Relaxed structures from a DFT study of an adatom of Au on free-standing monolayer 1T-ZrS2

They can include metastable forms and reference structures, such as a clean host or a free molecule. Learned potentials proposed many of the starting structures, and made any amorphous part.

A slab (AuS72Zr36, charge -1), relaxed in r2SCAN+rVV10:
109
Lattice="22.0701 0 0 -11.035 19.1132 0 0 0 19" pbc="T T F"
S 9.188 1.059 7.143
S 12.885 1.059 7.144
S 11.036 4.245 7.135
S 5.511 7.428 7.144
S 9.195 7.435 7.136
S 12.877 7.435 7.135
S 16.561 7.428 7.142
S -3.677 10.619 7.129
S 0.002 10.616 7.127
S 3.68 10.62 7.132
S 7.359 10.629 7.144
S 14.713 10.629 7.142
S -1.841 13.807 7.126
S 1.844 13.807 7.128
S 0.002 16.99 7.131
S 5.485 1.052 7.214
S 16.588 1.052 7.215
S 0.002 4.222 7.216
S 3.654 4.225 7.215
S 7.33 4.232 7.164
S 14.743 4.232 7.163
S 18.419 4.224 7.213
S -1.83 7.421 7.155
S 1.833 7.421 7.156
S 11.036 10.652 7.163
S -5.524 13.818 7.154
S 5.526 13.818 7.158
S 9.204 13.84 7.215
S 12.867 13.839 7.213
S -7.377 17.004 7.216
S -3.692 16.99 7.155
S 3.695 16.99 7.158
S 7.38 17.003 7.218
S 1.722 0.994 7.449
S 20.35 0.994 7.448
S 11.035 17.127 7.449
Zr 11.036 0.002 8.576
Zr 9.192 3.184 8.575
Zr 12.881 3.183 8.575
Zr -3.668 6.364 8.601
Zr 0.001 6.36 8.624
Zr 3.67 6.364 8.603
Zr 7.353 6.368 8.575
Zr 11.036 6.372 8.572
Zr 14.72 6.368 8.575
Zr -5.517 9.557 8.573
Zr -1.838 9.554 8.573
Zr 1.841 9.554 8.575
Zr 5.519 9.556 8.576
Zr 9.197 9.563 8.576
Zr 12.875 9.563 8.574
Zr -3.68 12.744 8.573
Zr 0.001 12.743 8.563
Zr 3.682 12.745 8.576
Zr -7.357 12.755 8.601
Zr 7.359 12.754 8.603
Zr -5.526 15.934 8.624
Zr -1.84 15.931 8.574
Zr 1.843 15.93 8.576
Zr 5.529 15.935 8.628
Zr -3.688 19.11 8.601
Zr 3.691 19.11 8.603
Zr -1.824 3.178 8.706
Zr 1.825 3.177 8.708
Zr 5.499 3.175 8.659
Zr 16.572 3.175 8.657
Zr 11.036 12.764 8.658
Zr -9.195 15.945 8.706
Zr 9.197 15.944 8.709
Zr -7.37 19.105 8.709
Zr 7.374 19.106 8.709
Zr 0.001 0 9.2
S 7.384 2.12 10.049
S 11.036 2.124 10.017
S 14.689 2.121 10.049
S 5.528 5.334 10.049
S 9.2 5.312 10.015
S 12.873 5.312 10.014
S 16.545 5.334 10.048
S -3.677 8.513 10.021
S 0.001 8.522 10.027
S 3.679 8.514 10.023
S 7.358 8.496 10.018
S 11.037 8.492 10.015
S 14.715 8.496 10.016
S -5.501 11.672 10.021
S -1.833 11.684 10.008
S 1.834 11.684 10.01
S 5.504 11.672 10.024
S 9.182 11.661 10.049
S 12.892 11.661 10.048
S -3.655 14.853 10.027
S 0.001 14.86 10.01
S 3.656 14.853 10.03
S -1.823 18.043 10.023
S 1.825 18.044 10.024
S 3.715 2.144 10.149
S 18.358 2.146 10.148
S -1.849 5.374 10.089
S 1.85 5.375 10.091
S -7.305 14.825 10.089
S 7.308 14.825 10.093
S 11.037 14.825 10.148
S -5.455 18.029 10.09
S 5.458 18.03 10.092
S 0.001 2.376 10.276
S -8.977 17.926 10.275
S 8.98 17.927 10.276
Au 0.006 0.007 11.874

A slab (AuS72Zr36, charge -1), relaxed in HSE06:
109
Lattice="22.0655 0 0 -11.0328 19.1093 0 0 0 19" pbc="T T F"
S 9.194 1.045 7.726
S 7.344 4.232 7.705
S 11.044 4.231 7.705
S 5.498 7.43 7.706
S 9.194 7.431 7.678
S 12.89 7.43 7.705
S -3.669 10.612 7.749
S -0.006 10.612 7.75
S 3.663 10.625 7.727
S 7.347 10.633 7.706
S 11.041 10.633 7.705
S 14.726 10.625 7.725
S -5.516 13.81 7.748
S -1.838 13.801 7.742
S -3.684 16.983 7.749
S 0.008 16.982 7.75
S 5.486 1.04 7.76
S 12.902 1.04 7.76
S 3.644 4.227 7.762
S 14.745 4.227 7.761
S -1.838 7.408 7.808
S 1.805 7.416 7.761
S 16.584 7.416 7.76
S 1.84 13.81 7.75
S 5.513 13.838 7.761
S 9.194 13.841 7.761
S 12.875 13.839 7.759
S -7.375 16.998 7.808
S 3.698 16.998 7.809
S 1.783 1.029 7.885
S 16.606 1.029 7.886
S -0.056 4.215 7.885
S 18.446 4.214 7.885
S 7.355 17.051 7.886
S 11.034 17.052 7.885
S 20.226 1.062 7.979
Zr 9.194 3.188 9.134
Zr 7.35 6.367 9.111
Zr 11.038 6.367 9.11
Zr 5.519 9.554 9.135
Zr 9.194 9.561 9.111
Zr 12.87 9.554 9.133
Zr 7.353 0.009 9.178
Zr 11.036 0.009 9.178
Zr 5.5 3.186 9.171
Zr 12.888 3.186 9.17
Zr 3.671 6.355 9.171
Zr 14.718 6.355 9.17
Zr 1.846 9.548 9.179
Zr 16.543 9.548 9.177
Zr -1.838 9.553 9.196
Zr -3.68 12.738 9.175
Zr 0.003 12.738 9.177
Zr 3.687 12.738 9.179
Zr 14.701 12.738 9.177
Zr 7.365 12.753 9.171
Zr 11.024 12.753 9.17
Zr -5.518 15.926 9.195
Zr -1.838 15.928 9.176
Zr 1.841 15.926 9.197
Zr 3.678 0.003 9.261
Zr 14.71 0.003 9.262
Zr 1.818 3.173 9.257
Zr 16.571 3.173 9.256
Zr 0.003 6.368 9.262
Zr 18.386 6.369 9.261
Zr 5.519 15.923 9.263
Zr 9.194 15.949 9.257
Zr 12.869 15.923 9.261
Zr -1.838 3.199 9.418
Zr -11.02 19.103 9.417
Zr 7.343 19.102 9.42
S 7.372 2.132 10.593
S 11.016 2.132 10.593
S 5.538 5.32 10.59
S 9.194 5.318 10.552
S 12.851 5.321 10.589
S -3.685 8.528 10.644
S 0.008 8.528 10.645
S 3.693 8.503 10.594
S 7.364 8.488 10.553
S 11.025 8.488 10.552
S 14.695 8.504 10.592
S -5.517 11.678 10.607
S -1.839 11.689 10.617
S 1.839 11.678 10.609
S 5.516 11.659 10.593
S 9.195 11.654 10.589
S 12.873 11.66 10.592
S -7.329 14.839 10.643
S 3.652 14.839 10.646
S -3.668 14.857 10.616
S -0.01 14.857 10.617
S -5.483 18.037 10.644
S -1.839 18.048 10.608
S 1.805 18.037 10.645
S 3.736 2.126 10.659
S 14.653 2.127 10.659
S 1.871 5.357 10.66
S 16.518 5.357 10.659
S 7.33 14.811 10.66
S 11.06 14.811 10.659
S -1.838 5.368 10.77
S -9.142 18.018 10.769
S 5.465 18.018 10.771
S 0.247 2.266 10.948
S 18.141 2.265 10.948
S 9.194 17.764 10.948
Au 20.227 1.062 11.322

A slab (AuS72Zr36, charge -1), relaxed in HSE06:
109
Lattice="22.0655 0 0 -11.0328 19.1093 0 0 0 19" pbc="T T F"
S 9.183 1.057 7.08
S 12.883 1.057 7.08
S 7.325 4.231 7.1
S 11.033 4.244 7.068
S 14.74 4.231 7.098
S -1.829 7.416 7.095
S 1.83 7.416 7.097
S 5.506 7.426 7.082
S 9.19 7.435 7.07
S 12.875 7.435 7.068
S 16.56 7.426 7.079
S -3.677 10.618 7.066
S 0.001 10.612 7.062
S 3.678 10.618 7.068
S 7.356 10.63 7.082
S 14.71 10.63 7.081
S 11.033 10.651 7.101
S -5.526 13.818 7.096
S -1.843 13.804 7.062
S 1.844 13.804 7.062
S 5.526 13.818 7.097
S -3.696 16.987 7.096
S 0 16.986 7.066
S 3.697 16.987 7.096
S 5.475 1.049 7.162
S 16.591 1.048 7.16
S 0.001 4.215 7.17
S 3.645 4.219 7.163
S 18.422 4.219 7.16
S 9.202 13.845 7.163
S 12.863 13.845 7.163
S -7.383 17.003 7.171
S 7.384 17.003 7.171
S 1.703 0.984 7.436
S 20.363 0.984 7.434
S 11.033 17.144 7.436
Zr 11.033 0.002 8.503
Zr 9.188 3.183 8.502
Zr 12.878 3.183 8.501
Zr -3.666 6.362 8.534
Zr 3.666 6.361 8.537
Zr 7.35 6.367 8.503
Zr 11.033 6.371 8.497
Zr 14.717 6.367 8.501
Zr -5.517 9.555 8.503
Zr -1.839 9.552 8.503
Zr 1.84 9.553 8.505
Zr 5.517 9.555 8.505
Zr 9.194 9.562 8.504
Zr 12.872 9.562 8.503
Zr -3.68 12.741 8.504
Zr 0 12.74 8.488
Zr 3.681 12.742 8.505
Zr -7.357 12.755 8.537
Zr 7.357 12.754 8.538
Zr -1.841 15.928 8.504
Zr 1.841 15.928 8.504
Zr -3.691 19.105 8.535
Zr 3.691 19.105 8.535
Zr 5.497 3.174 8.592
Zr 16.569 3.175 8.588
Zr 0 6.359 8.562
Zr 11.033 12.763 8.592
Zr -5.527 15.931 8.563
Zr 5.527 15.932 8.563
Zr -1.82 3.172 8.659
Zr 1.821 3.172 8.66
Zr -9.197 15.948 8.661
Zr 9.197 15.947 8.661
Zr -7.376 19.101 8.66
Zr 7.377 19.102 8.66
Zr 0.001 0.001 9.238
S 11.033 2.124 9.936
S 9.199 5.311 9.933
S 12.868 5.311 9.932
S -3.677 8.513 9.944
S 3.678 8.513 9.947
S 7.355 8.494 9.938
S 11.033 8.489 9.934
S 14.711 8.494 9.936
S -5.499 11.669 9.945
S -1.832 11.682 9.93
S 1.832 11.683 9.931
S 5.499 11.669 9.947
S 0 14.856 9.93
S -1.821 18.039 9.945
S 1.822 18.039 9.945
S 7.384 2.121 9.972
S 14.683 2.122 9.971
S 5.529 5.335 9.973
S 16.538 5.335 9.971
S -1.851 5.38 10.022
S 1.85 5.38 10.023
S 0 8.524 9.952
S 9.178 11.655 9.974
S 12.889 11.655 9.973
S -7.299 14.818 10.023
S -3.651 14.849 9.952
S 3.652 14.849 9.953
S 7.299 14.818 10.024
S -5.448 18.023 10.023
S 5.449 18.024 10.023
S 3.722 2.15 10.085
S 18.343 2.15 10.083
S 11.033 14.813 10.085
S -0.001 2.396 10.234
S -8.958 17.913 10.235
S 8.96 17.914 10.234
Au 0.003 0.002 11.938

A slab (AuS72Zr36, charge -2, net moment 1 μB), relaxed in r2SCAN+rVV10:
109
Lattice="22.0701 0 0 -11.035 19.1132 0 0 0 19" pbc="T T F"
S 9.196 1.049 7.743
S 7.348 4.237 7.722
S 11.042 4.237 7.724
S 5.503 7.431 7.728
S 9.195 7.433 7.702
S 12.887 7.431 7.727
S 3.666 10.625 7.741
S 7.35 10.631 7.725
S 11.041 10.631 7.723
S 14.725 10.625 7.743
S 5.496 1.045 7.765
S 12.896 1.045 7.766
S 3.653 4.234 7.767
S 14.739 4.233 7.763
S -1.839 7.414 7.814
S 1.815 7.42 7.77
S 16.577 7.42 7.769
S -3.673 10.616 7.759
S -0.005 10.616 7.762
S -5.518 13.808 7.765
S -1.839 13.802 7.76
S 1.839 13.808 7.765
S 5.515 13.829 7.768
S 9.195 13.832 7.77
S 12.877 13.828 7.766
S -7.371 16.997 7.803
S -3.683 16.986 7.761
S 0.004 16.985 7.758
S 3.693 16.998 7.808
S 1.796 1.039 7.869
S 16.592 1.04 7.871
S -0.04 4.225 7.863
S 18.43 4.225 7.867
S 7.356 17.037 7.861
S 11.034 17.038 7.865
S 20.233 1.057 7.967
Zr 7.352 6.369 9.149
Zr 11.038 6.369 9.149
Zr 9.195 9.561 9.149
Zr 7.355 0.008 9.202
Zr 11.035 0.008 9.202
Zr 5.511 3.189 9.199
Zr 9.196 3.188 9.163
Zr 12.879 3.189 9.199
Zr 3.675 6.368 9.203
Zr 14.714 6.366 9.2
Zr -1.839 9.557 9.217
Zr 1.842 9.552 9.205
Zr 5.517 9.556 9.164
Zr 12.873 9.554 9.164
Zr 16.547 9.552 9.204
Zr -3.68 12.74 9.204
Zr 0.001 12.74 9.205
Zr 3.683 12.741 9.204
Zr 7.357 12.745 9.201
Zr 11.031 12.745 9.199
Zr 14.706 12.74 9.203
Zr -5.517 15.927 9.214
Zr -1.839 15.93 9.202
Zr 1.838 15.927 9.215
Zr 3.689 0.001 9.265
Zr 14.699 0.002 9.267
Zr 1.844 3.19 9.258
Zr 16.545 3.19 9.264
Zr -3.687 6.382 9.271
Zr 0.005 6.381 9.272
Zr -9.192 15.919 9.265
Zr 5.511 15.919 9.268
Zr 9.195 15.922 9.254
Zr -1.842 3.233 9.373
Zr -10.998 19.095 9.378
Zr 7.315 19.095 9.376
S 7.371 2.131 10.634
S 11.017 2.131 10.636
S 5.535 5.321 10.634
S 9.195 5.318 10.596
S 12.853 5.321 10.633
S 3.69 8.507 10.638
S 7.361 8.493 10.6
S 11.027 8.493 10.598
S 14.698 8.507 10.638
S -5.52 11.683 10.646
S 1.838 11.683 10.648
S 5.514 11.666 10.634
S 9.195 11.661 10.632
S 12.875 11.666 10.633
S -1.841 18.054 10.644
S 3.724 2.127 10.685
S 14.663 2.128 10.685
S 1.865 5.349 10.684
S 16.523 5.352 10.685
S -3.686 8.525 10.678
S 0.003 8.525 10.682
S -1.841 11.692 10.652
S -7.337 14.848 10.674
S 3.655 14.849 10.679
S 7.336 14.827 10.683
S 11.053 14.827 10.683
S -3.673 14.864 10.656
S -0.009 14.864 10.654
S -5.491 18.045 10.67
S 1.81 18.045 10.672
S -1.842 5.356 10.777
S -9.155 18.029 10.773
S 5.474 18.032 10.774
S 0.217 2.25 10.932
S 18.168 2.252 10.938
S 9.195 17.805 10.924
Au 20.227 1.068 11.298

A slab (AuS72Zr36, charge -2, net moment 3 μB), relaxed in r2SCAN+rVV10:
109
Lattice="22.0701 0 0 -11.035 19.1132 0 0 0 19" pbc="T T F"
S 5.495 1.047 7.736
S 9.193 1.047 7.7
S 12.894 1.047 7.727
S 3.657 4.235 7.716
S 7.347 4.236 7.68
S 11.044 4.237 7.677
S 14.739 4.233 7.713
S 1.816 7.422 7.729
S 5.504 7.431 7.678
S 9.197 7.433 7.66
S 12.889 7.431 7.677
S 16.577 7.422 7.728
S -3.672 10.618 7.722
S -0.008 10.617 7.721
S 3.665 10.626 7.695
S 7.352 10.633 7.677
S 11.041 10.634 7.679
S 14.726 10.628 7.699
S -5.517 13.814 7.727
S -1.842 13.805 7.726
S 1.835 13.812 7.719
S 5.516 13.831 7.726
S 9.197 13.831 7.715
S 12.876 13.833 7.734
S -3.687 16.986 7.727
S 0.002 16.984 7.721
S 1.801 1.038 7.818
S 16.596 1.039 7.813
S -0.041 4.224 7.814
S 18.434 4.223 7.814
S -1.839 7.415 7.763
S -7.373 17.001 7.774
S 3.693 16.999 7.761
S 7.359 17.039 7.813
S 11.037 17.037 7.817
S 20.232 1.063 7.941
Zr 9.197 3.186 9.122
Zr 7.357 6.372 9.107
Zr 11.037 6.371 9.106
Zr 5.518 9.558 9.12
Zr 9.197 9.559 9.106
Zr 12.875 9.557 9.121
Zr 3.696 0.001 9.236
Zr 7.358 0 9.166
Zr 11.033 0 9.159
Zr 14.698 -0.001 9.221
Zr 1.869 3.205 9.195
Zr 5.526 3.186 9.162
Zr 12.869 3.184 9.155
Zr 16.526 3.2 9.195
Zr -3.685 6.384 9.224
Zr 0.008 6.387 9.225
Zr 3.682 6.38 9.158
Zr 14.713 6.376 9.155
Zr -5.519 9.557 9.159
Zr -1.841 9.557 9.179
Zr 1.839 9.56 9.159
Zr -7.357 12.741 9.164
Zr -3.679 12.742 9.173
Zr -0.002 12.742 9.169
Zr 3.677 12.742 9.155
Zr 7.352 12.738 9.155
Zr 11.039 12.738 9.16
Zr -9.188 15.915 9.233
Zr -5.519 15.928 9.187
Zr -1.841 15.928 9.173
Zr 1.837 15.928 9.178
Zr 5.507 15.915 9.221
Zr 9.194 15.895 9.196
Zr -1.837 3.238 9.322
Zr -10.988 19.088 9.321
Zr 7.314 19.087 9.323
S 3.719 2.141 10.644
S 7.372 2.133 10.598
S 11.022 2.131 10.593
S 14.673 2.135 10.637
S 1.87 5.34 10.639
S 5.536 5.323 10.585
S 9.197 5.317 10.557
S 12.857 5.319 10.581
S 16.522 5.338 10.638
S -3.688 8.518 10.639
S 0.009 8.519 10.64
S 3.691 8.506 10.593
S 7.362 8.494 10.556
S 11.03 8.492 10.556
S 14.701 8.502 10.593
S -5.52 11.678 10.608
S -1.839 11.687 10.621
S 1.841 11.681 10.604
S 5.515 11.667 10.591
S 9.194 11.66 10.583
S 12.874 11.664 10.596
S -7.342 14.846 10.647
S 3.662 14.846 10.636
S 7.345 14.825 10.638
S 11.042 14.824 10.643
S -3.672 14.862 10.626
S -0.005 14.862 10.621
S -5.492 18.048 10.649
S 1.814 18.048 10.638
S -1.838 18.054 10.609
S -1.839 5.353 10.72
S -9.162 18.032 10.727
S 5.479 18.029 10.718
S 0.191 2.239 10.859
S 18.208 2.228 10.856
S 9.19 17.834 10.858
Au 20.242 1.06 11.34

A slab (AuS72Zr36, net moment 1 μB), relaxed in HSE06:
109
Lattice="22.0655 0 0 -11.0328 19.1093 0 0 0 19" pbc="T T F"
S 7.348 4.239 7.64
S 11.041 4.238 7.64
S 5.505 7.429 7.641
S 9.194 7.432 7.623
S 12.883 7.429 7.64
S 7.352 10.628 7.641
S 11.036 10.627 7.64
S 12.892 1.05 7.678
S 5.496 1.05 7.679
S 9.194 1.05 7.654
S 3.666 4.24 7.669
S 14.722 4.24 7.668
S -1.839 7.413 7.716
S 1.819 7.42 7.679
S 16.57 7.42 7.679
S -3.67 10.614 7.673
S -0.006 10.614 7.673
S 3.668 10.622 7.654
S 14.72 10.622 7.654
S -5.515 13.808 7.673
S -1.839 13.801 7.669
S 1.838 13.808 7.673
S 5.517 13.825 7.679
S 9.194 13.815 7.669
S 12.872 13.825 7.679
S -7.371 16.995 7.716
S -3.683 16.982 7.673
S 0.006 16.981 7.673
S 3.694 16.995 7.716
S 1.794 1.035 7.768
S 16.595 1.034 7.768
S -0.046 4.22 7.768
S 18.435 4.221 7.768
S 7.356 17.04 7.769
S 11.034 17.038 7.768
S 20.226 1.062 7.894
Zr 7.359 0 9.097
Zr 11.03 0 9.097
Zr 1.881 3.209 9.109
Zr 5.532 3.184 9.107
Zr 9.194 3.189 9.065
Zr 12.857 3.184 9.107
Zr 16.508 3.209 9.107
Zr 3.685 6.383 9.108
Zr 7.357 6.37 9.062
Zr 11.032 6.37 9.061
Zr 14.704 6.383 9.107
Zr -5.518 9.557 9.097
Zr -1.838 9.557 9.116
Zr 1.841 9.557 9.097
Zr 5.52 9.553 9.066
Zr 9.194 9.553 9.062
Zr 12.868 9.553 9.065
Zr -7.353 12.737 9.097
Zr -3.677 12.74 9.104
Zr 0 12.74 9.104
Zr 3.677 12.737 9.097
Zr 7.347 12.727 9.109
Zr 11.041 12.727 9.108
Zr -5.514 15.923 9.116
Zr -1.839 15.924 9.104
Zr 1.837 15.923 9.116
Zr 9.194 15.876 9.109
Zr 3.695 0.001 9.158
Zr 14.694 0.001 9.158
Zr -3.687 6.384 9.159
Zr 0.01 6.384 9.158
Zr -9.186 15.909 9.159
Zr 5.509 15.91 9.158
Zr -1.839 3.227 9.277
Zr -10.996 19.088 9.275
Zr 7.319 19.089 9.278
S 7.371 2.127 10.524
S 11.018 2.127 10.524
S 5.533 5.317 10.525
S 9.195 5.312 10.496
S 12.856 5.318 10.524
S 3.689 8.505 10.525
S 7.359 8.491 10.496
S 11.03 8.491 10.496
S 14.7 8.504 10.524
S -5.518 11.677 10.535
S -1.838 11.684 10.542
S 1.841 11.677 10.535
S 5.512 11.663 10.525
S 9.195 11.659 10.525
S 12.876 11.663 10.525
S -3.672 14.86 10.542
S -0.005 14.86 10.542
S -1.838 18.05 10.535
S 3.709 2.138 10.559
S 14.68 2.139 10.558
S 1.867 5.327 10.559
S 16.521 5.327 10.558
S -3.684 8.516 10.559
S 0.007 8.515 10.559
S -7.339 14.846 10.559
S 3.662 14.846 10.559
S 7.353 14.829 10.559
S 11.036 14.828 10.559
S -5.493 18.043 10.559
S 1.816 18.043 10.559
S -1.838 5.352 10.652
S -9.156 18.026 10.652
S 5.478 18.026 10.652
S 0.172 2.222 10.753
S 18.214 2.224 10.754
S 9.194 17.849 10.753
Au 20.226 1.063 11.377

A slab (AuS72Zr36, charge -1), relaxed in HSE06:
109
Lattice="22.0655 0 0 -11.0328 19.1093 0 0 0 19" pbc="T T F"
S 11.017 16.86 7.583
S -3.673 10.609 7.713
S -0.002 10.62 7.708
S 3.679 10.616 7.71
S 7.358 10.597 7.689
S 11.033 10.577 7.702
S 14.712 10.589 7.686
S -5.51 13.805 7.687
S -1.835 13.824 7.702
S 1.84 13.828 7.706
S 5.521 13.814 7.706
S 9.197 13.758 7.687
S 12.87 13.762 7.674
S -7.353 17.019 7.738
S -3.678 17.02 7.723
S 0.004 17.016 7.745
S 3.689 17.025 7.748
S 5.478 1.087 7.819
S 9.183 1.069 7.785
S 12.887 1.069 7.801
S 7.324 4.224 7.815
S 11.034 4.222 7.781
S 14.739 4.225 7.827
S -1.834 7.409 7.793
S 1.829 7.412 7.783
S 5.52 7.408 7.763
S 9.189 7.394 7.753
S 12.879 7.391 7.753
S 16.554 7.404 7.778
S 7.374 17.043 7.798
S 16.585 1.085 7.855
S 1.79 1.159 7.937
S 3.62 4.23 7.889
S 20.256 1.169 8.006
S -0.026 4.183 8.03
S 18.481 4.206 7.961
Zr 11.067 18.843 8.944
Zr -7.333 12.699 9.109
Zr -3.671 12.745 9.127
Zr 3.672 12.748 9.129
Zr 7.332 12.695 9.139
Zr 11.046 12.684 9.14
Zr 0.001 12.752 9.135
Zr 9.165 15.779 9.136
Zr 12.926 15.82 9.133
Zr -5.505 15.921 9.129
Zr 7.343 0.003 9.216
Zr 11.028 0 9.21
Zr 9.19 3.18 9.23
Zr 12.871 3.179 9.247
Zr 3.693 6.403 9.241
Zr 7.357 6.364 9.216
Zr 11.031 6.36 9.203
Zr 14.707 6.372 9.225
Zr -5.507 9.546 9.159
Zr 9.194 9.534 9.157
Zr 12.873 9.533 9.15
Zr -1.841 9.573 9.172
Zr 1.84 9.576 9.157
Zr 5.517 9.552 9.153
Zr -1.838 15.932 9.161
Zr 1.843 15.934 9.169
Zr 5.512 15.92 9.161
Zr 14.709 0.007 9.254
Zr 18.366 0.015 9.292
Zr 5.517 3.189 9.301
Zr 16.549 3.216 9.312
Zr -3.678 6.374 9.258
Zr -0.002 6.42 9.264
Zr -7.363 19.098 9.255
Zr 1.875 3.281 9.476
Zr -1.806 3.238 9.619
S 7.352 8.512 10.609
S 11.035 8.501 10.616
S 14.712 8.517 10.613
S -3.685 8.561 10.641
S 0.006 8.57 10.637
S 3.685 8.554 10.633
S -5.513 11.695 10.569
S -1.84 11.709 10.581
S 1.842 11.705 10.579
S 5.506 11.686 10.578
S 9.194 11.665 10.576
S 12.887 11.667 10.571
S -7.351 14.832 10.586
S 7.36 14.818 10.608
S 11.043 14.803 10.558
S -3.683 14.855 10.574
S -0.002 14.862 10.598
S 3.681 14.85 10.589
S -9.255 17.958 10.571
S -5.527 18.001 10.639
S -1.845 18.029 10.631
S 1.828 18.027 10.647
S 7.364 2.102 10.697
S 11.025 2.11 10.664
S 14.689 2.113 10.715
S 5.53 5.339 10.691
S 9.196 5.311 10.653
S 12.865 5.317 10.659
S 16.529 5.347 10.711
S 9.181 17.871 10.7
S 5.508 18.002 10.676
S 3.705 2.07 10.759
S 18.31 2.09 10.827
S -1.862 5.498 10.797
S 1.873 5.466 10.758
S 0.088 2.812 11.345
Au 21.262 0.729 11.417

A slab (AuS72Zr36, charge +1), relaxed in rev-vdW-DF2:
109
Lattice="21.9866 0 0 -10.9933 19.041 0 0 0 19" pbc="T T F"
S 10.974 16.78 7.6
S 10.995 10.538 7.707
S 14.654 10.546 7.698
S -3.662 10.563 7.701
S -0.009 10.576 7.695
S 3.667 10.572 7.687
S 7.34 10.556 7.697
S 9.166 13.709 7.688
S 12.822 13.711 7.677
S -5.497 13.752 7.675
S -1.834 13.774 7.678
S 1.832 13.779 7.677
S 5.507 13.765 7.692
S -7.335 16.96 7.734
S -3.665 16.961 7.715
S 0.001 16.955 7.723
S 3.672 16.972 7.744
S 5.454 1.086 7.819
S 9.149 1.069 7.774
S 12.842 1.067 7.795
S 7.297 4.205 7.813
S 10.994 4.21 7.79
S 14.684 4.21 7.829
S -1.827 7.375 7.789
S 1.818 7.378 7.774
S 5.503 7.382 7.752
S 9.159 7.367 7.754
S 12.833 7.364 7.759
S 16.493 7.374 7.779
S 7.355 16.981 7.791
S 16.518 1.083 7.854
S 1.782 1.169 7.924
S 3.621 4.221 7.903
S 20.18 1.198 8.011
S -0.052 4.145 8.047
S 18.427 4.177 8.001
Zr 11.023 18.782 8.922
Zr 1.827 9.546 9.148
Zr -7.298 12.639 9.119
Zr 7.298 12.635 9.149
Zr -3.656 12.698 9.122
Zr -0.003 12.702 9.12
Zr 3.652 12.702 9.111
Zr -5.479 15.863 9.123
Zr 7.325 -0.001 9.215
Zr 10.988 0.001 9.214
Zr 9.165 3.171 9.244
Zr 7.338 6.345 9.236
Zr 10.994 6.333 9.226
Zr -5.478 9.503 9.173
Zr -1.839 9.539 9.181
Zr 5.491 9.513 9.153
Zr 9.165 9.494 9.176
Zr 12.83 9.493 9.172
Zr 11.01 12.63 9.166
Zr 9.124 15.712 9.155
Zr -9.097 15.754 9.152
Zr -1.828 15.87 9.159
Zr 1.826 15.873 9.16
Zr 5.475 15.867 9.157
Zr 14.647 0.007 9.274
Zr 18.292 0.018 9.289
Zr 5.518 3.176 9.326
Zr 12.823 3.168 9.266
Zr 16.483 3.212 9.326
Zr -3.664 6.345 9.268
Zr -0.003 6.401 9.276
Zr 3.682 6.39 9.25
Zr 14.652 6.353 9.254
Zr -7.328 19.03 9.28
Zr 1.881 3.276 9.458
Zr -1.788 3.209 9.709
S 3.668 8.535 10.642
S 7.321 8.486 10.638
S 10.994 8.472 10.643
S 5.481 11.646 10.597
S 9.155 11.624 10.607
S 12.845 11.627 10.606
S -5.491 11.657 10.595
S -1.828 11.672 10.595
S 1.832 11.667 10.584
S -7.315 14.781 10.597
S -3.67 14.803 10.59
S -0.002 14.805 10.599
S 3.662 14.796 10.6
S 7.319 14.766 10.61
S 11.004 14.761 10.592
S -9.238 17.907 10.583
S -1.841 17.962 10.647
S 7.343 2.088 10.717
S 10.982 2.098 10.694
S 14.629 2.104 10.738
S 5.509 5.324 10.716
S 9.163 5.291 10.688
S 12.815 5.297 10.698
S 16.471 5.328 10.745
S -3.669 8.535 10.663
S 0.01 8.545 10.661
S 14.66 8.49 10.652
S 9.154 17.812 10.715
S -5.499 17.934 10.66
S 5.485 17.934 10.696
S 1.815 17.954 10.666
S 3.691 2.066 10.787
S -1.858 5.494 10.841
S 1.876 5.452 10.78
S 18.219 2.071 10.871
Au 21.2 0.769 11.395
S 0.132 2.85 11.4
